Relaxed surfaces of TiF2 (Pnma)

Miller indices refer to the conventional cell with roughly a = 10.2 Å, b = 3.1 Å, c = 4.9 Å. A slab's termination, or an adsorbate's site, needn't be the most stable one. Unless it was free, the lattice is the bulk crystal's, which may come from another functional.

A (011) slab (80 F and 40 Ti atoms), relaxed in r2SCAN:
120
Lattice="10.4418 0 0 -0.0626 11.6736 0 0 0 28.2691" pbc="T T F"
F 10.279 1.536 7.836
F 10.248 7.373 7.835
F 2.789 1.052 8.004
F 2.696 3.961 7.984
F 5.58 4.345 8.038
F 2.758 6.888 8.004
F 2.664 9.798 7.983
F 5.549 10.182 8.038
Ti 1.487 2.38 8.593
Ti 3.967 5.318 8.618
Ti 1.456 8.217 8.593
Ti 3.936 11.155 8.618
F 5.482 0.788 9.132
F 0.03 3.678 9.11
F 5.45 6.624 9.132
F -0.001 9.515 9.11
Ti 9.501 1.979 9.582
Ti 9.469 7.816 9.582
Ti 6.401 4.954 9.766
Ti 6.37 10.791 9.766
F 8.18 0.385 10.128
F 7.728 3.244 10.099
F 8.149 6.221 10.128
F 7.697 9.08 10.098
F 2.483 3.001 10.407
F 2.452 8.838 10.407
F 3.08 0.059 10.45
F 3.049 5.895 10.45
Ti 1.452 1.307 10.948
Ti 1.421 7.144 10.948
Ti 4.104 4.185 10.992
Ti 4.072 10.021 10.992
F 10.1 2.242 11.581
F 10.068 8.079 11.581
F 4.754 2.374 11.738
F 5.706 5.343 11.697
F 0.536 5.427 11.736
F 4.722 8.21 11.738
F 5.674 11.18 11.697
F 0.505 11.264 11.736
Ti 6.565 3.419 11.808
Ti 6.534 9.256 11.808
Ti 9.111 0.418 12.075
Ti 9.079 6.255 12.074
F 7.494 1.632 12.603
F 8.144 4.459 12.642
F 7.462 7.469 12.603
F 8.113 10.296 12.642
F 3.122 4.316 12.919
F 3.09 10.152 12.919
F 2.366 1.389 12.996
F 2.335 7.226 12.996
Ti 1.509 5.417 13.648
Ti 1.478 11.254 13.648
Ti 3.951 2.503 13.724
Ti 3.92 8.339 13.724
F 5.86 3.395 13.807
F 5.829 9.232 13.807
F 10.047 0.371 14.021
F 10.015 6.207 14.021
F 0.52 3.638 14.248
F 0.489 9.475 14.248
F 4.707 0.614 14.462
Ti 6.616 1.507 14.545
F 4.676 6.451 14.462
Ti 6.585 7.343 14.545
Ti 9.026 4.429 14.621
Ti 8.995 10.266 14.621
F 8.201 2.619 15.273
F 8.17 8.456 15.273
F 7.414 5.53 15.35
F 7.383 11.367 15.35
F 2.391 5.387 15.627
F 2.36 11.223 15.627
F 3.073 2.376 15.666
F 3.042 8.213 15.666
Ti 1.456 3.591 16.195
Ti 1.425 9.428 16.194
Ti 4.002 0.59 16.461
F 5.813 1.635 16.531
F 10 4.419 16.533
Ti 3.971 6.427 16.461
F 5.782 7.472 16.531
F 9.968 10.256 16.533
F 4.83 4.502 16.572
F 4.799 10.339 16.572
F 0.467 1.767 16.688
F 0.436 7.604 16.688
Ti 9.115 2.702 17.321
Ti 6.432 5.661 17.277
Ti 9.084 8.539 17.321
Ti 6.401 11.498 17.277
F 7.487 3.95 17.819
F 7.456 9.787 17.819
F 8.084 1.008 17.862
F 8.053 6.844 17.862
F 2.387 3.624 18.141
F 2.355 9.461 18.141
F 2.839 0.765 18.171
F 2.808 6.602 18.17
Ti 4.135 4.892 18.503
Ti 4.103 10.729 18.503
Ti 1.066 2.03 18.687
Ti 1.035 7.866 18.687
F 5.085 3.221 19.137
F 5.054 9.058 19.137
F 0.095 0.331 19.159
F 0.064 6.168 19.159
Ti 9.08 1.629 19.676
Ti 6.568 4.528 19.651
Ti 9.048 7.466 19.676
Ti 6.537 10.365 19.651
F 4.956 5.501 20.231
F 4.924 11.337 20.231
F 7.871 0.048 20.286
F 7.778 2.957 20.265
F 7.84 5.885 20.285
F 7.746 8.794 20.265
F 0.288 2.473 20.434
F 0.257 8.31 20.433

A (212) slab (64 F and 32 Ti atoms), relaxed in r2SCAN:
96
Lattice="8.2369 0 0 2.8487 11.1232 0 0 0 30.1939" pbc="T T F"
F 5.734 4.921 7.818
F 6.273 9.798 7.925
F 4.636 2.138 8.221
F 8.708 10.862 8.202
Ti 6.288 3.141 8.657
F 9.651 8.09 8.673
Ti 3.92 0.381 8.84
Ti 7.898 9.078 8.88
F 8.117 4.078 9.237
F 7.251 7.039 9.178
F 2.101 1.208 9.252
Ti 5.431 6.14 9.375
F 7.15 1.597 9.845
F 3.873 7.063 10.238
F 5.753 4.335 10.339
F 2.697 10.077 10.29
Ti 8.988 10.909 10.341
Ti 0.844 2.39 10.369
Ti 7.509 5.494 10.625
Ti 10.287 8.097 10.571
F 4.478 0.965 10.795
F 9.444 6.242 11.048
F 8.432 8.968 10.985
F 2.614 3.35 11.054
F 8.336 3.891 11.757
F 1.522 1.017 11.921
Ti 4.996 7.205 12.075
F 5.418 9.282 12.095
Ti 3.513 10.292 12.29
F 6.916 0.044 12.382
Ti 3.439 1.825 12.362
Ti 2.004 4.786 12.433
F 6.932 6.318 12.373
F 3.094 8.211 12.424
F 4.035 5.499 12.811
F 5.36 2.654 12.864
F 4.258 0.309 13.638
F 2.819 3.301 13.73
F 8.162 8.598 13.919
Ti 6.213 1.099 14.054
F 9.521 5.771 14.131
F 5.634 7.572 14.123
Ti 6.253 9.586 14.06
Ti 4.773 4.085 14.265
Ti 7.579 6.625 14.32
F 4.305 10.423 14.285
F 8.124 1.898 14.686
F 6.725 4.817 14.833
F 9.833 10.717 15.366
F 5.585 2.513 15.512
Ti 0.699 0.326 15.933
F 4.016 5.111 15.914
Ti 8.979 8.909 15.878
Ti 7.495 3.312 16.145
Ti 2.067 5.949 16.139
F 2.687 7.962 16.076
F 7.037 9.764 16.068
F 8.396 6.937 16.28
F 2.654 1.11 16.468
F 1.214 4.102 16.56
F 8.349 1.756 17.334
F 4.286 10.035 17.387
Ti 2.032 2.586 17.836
F 6.792 4.367 17.817
F 5.228 7.323 17.775
F 9.626 9.217 17.825
Ti 6.317 10.748 17.765
Ti 4.808 5.241 17.909
F 2.903 6.253 18.104
Ti 3.325 8.329 18.124
F 3.95 3.394 18.277
F 5.373 0.52 18.441
F 2.857 1.061 19.144
F 8.127 6.568 19.213
F 7.114 9.292 19.15
F 0.994 3.448 19.402
Ti 6.272 7.436 19.629
Ti 9.049 10.041 19.573
Ti 4.626 2.022 19.829
F 7.955 0.078 19.859
Ti 7.569 4.626 19.858
F 5.622 5.458 19.908
F 4.446 8.465 19.962
F 6.558 2.815 20.353
Ti 2.891 9.396 20.823
F 3.369 3.204 20.946
F 5.591 0.334 20.961
F 9.309 8.496 21.02
Ti 8.659 6.457 21.318
Ti 1.549 4.03 21.358
Ti 7.42 1.272 21.541
F 6.907 7.447 21.526
F 0.835 2.274 21.979
F 7.848 4.674 21.997
F 2.047 5.736 22.273
F 10.825 10.615 22.38

A (111) slab (80 F and 40 Ti atoms), relaxed in r2SCAN:
120
Lattice="11.4822 0 0 -4.0301 10.9561 0 0 0 27.9606" pbc="T T F"
F 9.105 4.642 7.773
F 7.089 10.12 7.774
F 4.05 3.699 7.988
F 2.035 9.178 7.988
F 1.164 4.029 8.218
F -0.851 9.507 8.218
F 1.868 1.084 8.406
F -0.147 6.562 8.406
Ti -0.62 4.612 8.719
Ti -2.635 10.09 8.719
F 10.465 2.546 8.753
F 8.45 8.024 8.753
Ti 2.555 2.816 9.053
Ti 0.54 8.294 9.053
Ti 8.573 3.297 9.151
Ti 4.963 4.986 9.239
Ti 6.558 8.775 9.151
Ti 2.948 10.465 9.239
F 7.937 1.28 9.403
F 6.504 3.639 9.413
F 5.922 6.759 9.403
F 4.489 9.117 9.413
F 4.143 1.853 10.138
F 2.128 7.331 10.138
F 3.312 4.313 10.31
F 1.297 9.791 10.311
F 1.137 2.575 10.641
F -0.878 8.053 10.641
F -0.118 5.134 10.666
F -2.133 10.612 10.666
Ti -0.853 3.165 10.778
Ti -2.868 8.643 10.778
Ti 5.133 3.431 11.124
Ti 3.118 8.909 11.124
F 8.551 3.009 11.244
F 6.536 8.487 11.244
F 10.246 1.114 11.34
F 8.231 6.592 11.339
Ti 8.096 0.929 11.508
Ti 6.081 6.407 11.508
Ti 2.611 1.369 11.616
Ti 0.596 6.847 11.616
F 6.277 1.818 12.044
F 4.261 7.296 12.044
F 6.162 4.517 12.497
F 4.147 9.995 12.497
F 3.858 0.062 12.72
F 3.835 2.758 12.656
F 1.843 5.54 12.72
F 1.82 8.236 12.656
F -0.434 3.421 12.86
F -2.449 8.899 12.86
F 1.255 0.879 13.174
F -0.76 6.357 13.174
Ti 10.726 1.362 13.427
Ti 8.711 6.84 13.427
F 8.635 1.286 13.564
F 6.62 6.764 13.564
Ti 5.139 1.371 13.773
Ti 3.124 6.849 13.773
Ti 0.44 4.839 14.188
Ti -1.575 10.317 14.188
F 8.427 4.924 14.397
F 6.412 10.402 14.397
Ti 6.335 4.848 14.533
Ti 4.32 10.326 14.533
F 4.324 5.331 14.786
F 2.309 10.809 14.786
F 6.013 2.789 15.101
F 3.998 8.267 15.101
F 3.737 0.67 15.241
F 1.722 6.148 15.241
F 1.745 3.452 15.305
F -0.27 8.93 15.305
F -0.583 1.693 15.464
F -2.598 7.171 15.464
F -0.697 4.392 15.917
F -2.712 9.87 15.917
Ti 2.968 4.841 16.344
Ti 0.953 10.319 16.344
Ti 8.965 5.281 16.453
Ti 6.95 10.759 16.453
F 6.815 5.096 16.621
F 4.8 10.574 16.621
F 8.511 3.201 16.716
F 6.495 8.679 16.716
Ti 0.447 2.779 16.837
Ti -1.569 8.257 16.836
Ti 6.432 3.045 17.182
Ti 4.417 8.523 17.182
F 5.697 1.077 17.295
F 4.442 3.636 17.319
F 3.682 6.555 17.295
F 2.427 9.114 17.319
F 2.267 1.897 17.65
F 0.252 7.375 17.65
F 1.437 4.357 17.822
F -0.578 9.836 17.822
F -0.925 2.571 18.547
F -2.94 8.049 18.547
F 9.125 4.929 18.557
F 7.109 10.408 18.557
Ti 0.617 1.223 18.721
Ti -1.399 6.702 18.721
Ti 8.489 2.913 18.809
Ti 6.473 8.392 18.81
Ti 3.025 3.394 18.908
Ti 1.01 8.872 18.908
Ti 6.199 1.598 19.241
F 6.597 3.664 19.208
Ti 4.184 7.076 19.241
F 4.582 9.142 19.208
F 3.712 5.126 19.555
F 1.697 10.604 19.555
F 4.415 2.181 19.743
F 2.4 7.659 19.743
F 1.53 2.51 19.972
F -0.486 7.989 19.972
F 7.957 1.568 20.187
F 5.942 7.046 20.187
